Relaxed point defects in Sc3RhO6 (R-3)

Each is one defect in a periodic cell, named by the atoms that it adds and removes. Nearby atoms may have rearranged, and its site needn't be the most stable one. Unless it was free, the lattice is the bulk crystal's, which may come from another functional.

Na in place of one Rh atom (NaO48Rh7Sc24), loosely relaxed in r2SCAN:
80
Lattice="0 0 -10.3168 -8.832 5.0992 -3.4389 8.832 5.0992 -3.4389" pbc="T T T"
O 0.584 8.781 -15.895
Sc -1.389 8.588 -15.181
O 2.607 7.808 -14.448
O 3.661 4.174 -13.051
O -5.145 4.21 -13.043
O 7.226 5.317 -12.648
O 0.938 6.272 -12.515
O 0.587 3.671 -12.402
O -1.517 5.244 -12.438
Sc -3.593 5.622 -12.437
Sc 5.167 5.62 -12.421
Sc 2.261 8.03 -12.41
Rh -4.436 2.575 -12.019
O -5.309 6.475 -11.665
O -2.705 7.503 -11.739
Sc -1.368 3.348 -11.637
Sc -6.64 4.785 -11.594
Sc 2.169 4.771 -11.619
O 3.437 6.436 -11.601
Sc -0.724 6.944 -11.471
O 2.665 2.732 -10.995
O -3.379 4.024 -10.998
O 5.466 3.977 -11.019
O 0.755 8.302 -10.972
Rh -4.319 7.677 -10.36
O 7.68 4.776 -9.972
O -1.047 3.613 -9.615
O -6.886 4.928 -9.62
O 1.747 4.894 -9.588
O -0.758 6.607 -9.532
O 0.967 1.2 -9.061
Sc 2.248 2.862 -8.984
Sc -3.06 4.254 -8.977
Sc 5.746 4.355 -8.964
O -3.786 6.226 -9.042
O 4.927 6.236 -8.994
O 2.898 7.846 -8.954
Sc 0.832 8.109 -8.973
Rh -0.018 5.02 -8.521
Sc -0.822 1.973 -8.325
O -2.906 2.326 -8.202
O -4.975 3.998 -8.155
O 3.826 3.994 -8.184
Na -8.745 5.104 -8.232
Sc 3.019 5.928 -8.165
Sc -5.751 5.981 -8.234
Sc -2.251 7.307 -8.168
O -0.93 8.947 -8.237
O 0.67 3.328 -7.529
O -1.805 5.232 -7.524
O 6.831 5.299 -7.474
O 1.017 6.508 -7.527
Rh 0.025 10.181 -6.951
Rh -4.425 2.561 -6.86
O -1.008 1.179 -6.37
O -5.399 6.155 -6.175
O 3.363 6.208 -6.164
O -2.609 7.48 -6.173
O 2.98 2.802 -5.676
Sc 0.92 3.109 -5.504
O -3.467 3.756 -5.529
O 5.373 3.754 -5.506
Sc -2.141 5.396 -5.509
Sc 6.641 5.423 -5.516
Sc 1.351 6.832 -5.511
Rh -4.4 7.641 -5.153
O -0.938 3.76 -4.833
Sc -5.2 4.59 -4.756
Sc 3.643 4.613 -4.753
O -7.282 4.874 -4.803
Sc -2.318 2.163 -4.697
O 1.549 4.888 -4.744
O -0.598 6.582 -4.658
O 1.217 1.683 -4.109
O -3.647 6.018 -4.129
O 5.113 6.041 -4.119
Rh -0.005 5.044 -3.447
O -2.655 2.422 -2.706
Sc 1.436 1.737 -2.128
O -0.545 1.414 -1.375

Na in place of one Rh atom (NaO48Rh7Sc24, charge -2), relaxed in r2SCAN:
80
Lattice="0 0 -10.3168 -8.832 5.0992 -3.4389 8.832 5.0992 -3.4389" pbc="T T T"
O 0.584 8.767 -15.872
Sc -1.374 8.471 -15.061
O 2.627 7.786 -14.469
Rh 0.004 5.101 -13.751
O -5.139 4.184 -13.056
O 3.664 4.174 -13.065
O -1.126 8.588 -13.099
O 0.984 6.314 -12.479
O 0.578 3.695 -12.398
O -1.515 5.313 -12.426
O 7.306 5.314 -12.431
Sc -3.591 5.616 -12.423
Sc 5.22 5.614 -12.43
Sc 2.27 8.031 -12.415
Rh -4.413 2.551 -12.033
Rh 4.419 2.551 -12.033
O -5.342 6.448 -11.666
Sc -1.36 3.389 -11.636
Sc -6.643 4.77 -11.623
Sc 2.176 4.795 -11.643
O 3.477 6.44 -11.638
Sc -0.741 7.154 -11.65
O -2.872 7.409 -11.587
O 2.642 2.737 -11.01
O -3.384 4.016 -11.002
O 5.433 4.036 -11.031
O 0.835 8.414 -10.965
Rh 0.004 0.002 -10.314
Rh -4.412 7.65 -10.313
O -6.866 4.927 -9.66
O -1.047 3.655 -9.617
O 1.788 4.944 -9.625
O -0.776 6.72 -9.597
O 0.955 1.22 -8.995
Sc 2.256 2.876 -8.99
Sc 5.826 4.222 -8.977
Sc -3.062 4.28 -8.984
O -3.837 6.229 -8.987
O 4.981 6.195 -9.04
O 2.916 7.854 -8.958
Sc 0.812 8.141 -9.003
Na -8.826 5.101 -8.591
Rh 0.003 5.1 -8.594
Sc -0.803 2.06 -8.184
O -2.908 2.347 -8.229
O 3.845 3.971 -8.201
Sc 3.07 5.921 -8.204
Sc -5.818 5.978 -8.211
Sc -2.249 7.325 -8.197
O -0.947 8.981 -8.193
O -4.973 4.006 -8.148
O 0.783 3.481 -7.591
O -1.78 5.257 -7.562
O 1.055 6.545 -7.571
O 6.875 5.274 -7.528
Rh -4.412 2.551 -6.874
O -0.828 1.788 -6.222
O -5.427 6.166 -6.157
O 3.391 6.185 -6.186
O -2.635 7.464 -6.178
O 2.879 2.793 -5.601
Sc 6.65 5.43 -5.565
Sc 1.367 6.812 -5.552
Sc 0.749 3.047 -5.538
O -3.47 3.761 -5.549
O 5.35 3.752 -5.521
Sc -2.168 5.406 -5.544
Sc -2.261 2.17 -4.773
Sc -5.213 4.588 -4.758
Sc 3.598 4.586 -4.765
O -7.299 4.886 -4.757
O 1.522 4.888 -4.761
O -0.57 6.505 -4.79
O -0.976 3.888 -4.708
O 1.134 1.615 -4.088
O -3.657 6.027 -4.123
O 5.146 6.017 -4.132
O -2.62 2.415 -2.719
Sc 1.381 1.729 -2.125
O -0.576 1.434 -1.316
